Relaxed crystal structures

BaAg2Sb2 (P4/nmm), relaxed in r2SCAN+rVV10:
{"group": "P4/nmm", "origin": 2, "cell": {"a": 4.807, "c": 11.6}, "sites": [["Ba", "2c", 0.25, 0.25, 0.2419], ["Ag", "2a", 0.75, 0.25, 0], ["Ag", "2c", 0.25, 0.25, 0.6338], ["Sb", "2b", 0.75, 0.25, 0.5], ["Sb", "2c", 0.25, 0.25, 0.8682]]}

Ba3BiAs4 (Immm), relaxed in r2SCAN+rVV10:
{"group": "Immm", "cell": {"a": 4.838, "b": 6.449, "c": 17.073}, "sites": [["Ba", "2a", 0, 0, 0], ["Ba", "4j", 0.5, 0, 0.3107], ["Bi", "2c", 0.5, 0.5, 0], ["As", "8l", 0, 0.311, 0.372]]}

SrMg2Ag4 (I4/mmm), relaxed in r2SCAN+rVV10:
{"group": "I4/mmm", "cell": {"a": 7.189, "c": 5.662}, "sites": [["Sr", "2a", 0, 0, 0], ["Mg", "4d", 0, 0.5, 0.25], ["Ag", "8h", 0.3062, 0.3062, 0]]}

SrMg2Ag4 (I4/mmm), relaxed in PBEsol:
{"group": "I4/mmm", "cell": {"a": 7.158, "c": 5.634}, "sites": [["Sr", "2a", 0, 0, 0], ["Mg", "4d", 0, 0.5, 0.25], ["Ag", "8h", 0.3064, 0.3064, 0]]}

BaCu3Sb2 (C2/m), relaxed in r2SCAN+rVV10:
{"group": "C2/m", "cell": {"a": 16.287, "b": 4.365, "c": 8.067, "beta": 113.77}, "sites": [["Ba", "4i", 0.1498, 0, 0.0787], ["Cu", "4i", 0.0206, 0, 0.3744], ["Cu", "4i", 0.3042, 0, 0.5337], ["Cu", "4i", 0.4184, 0, 0.3932], ["Sb", "4i", 0.1819, 0, 0.6639], ["Sb", "4i", 0.4753, 0, 0.7867]]}

Mg3Ag2 (I4/mmm), relaxed in r2SCAN+rVV10:
{"group": "I4/mmm", "cell": {"a": 3.345, "c": 16.632}, "sites": [["Mg", "2a", 0, 0, 0], ["Mg", "4e", 0, 0, 0.19], ["Ag", "4e", 0, 0, 0.4025]]}

Ag8Au3 (C2/m), relaxed in r2SCAN+rVV10:
{"group": "C2/m", "cell": {"a": 9.126, "b": 4.084, "c": 10.407, "beta": 105.42}, "sites": [["Ag", "4i", 0.1817, 0, 0.2727], ["Ag", "4i", 0.2724, 0, 0.9087], ["Ag", "4i", 0.3637, 0, 0.5456], ["Ag", "4i", 0.4545, 0, 0.1815], ["Au", "2a", 0, 0, 0], ["Au", "4i", 0.0915, 0, 0.6367]]}

SrAg2 (Imma), relaxed in r2SCAN+rVV10:
{"group": "Imma", "cell": {"a": 4.803, "b": 7.617, "c": 8.181}, "sites": [["Sr", "4e", 0, 0.25, 0.5455], ["Ag", "8h", 0, 0.0562, 0.1631]]}
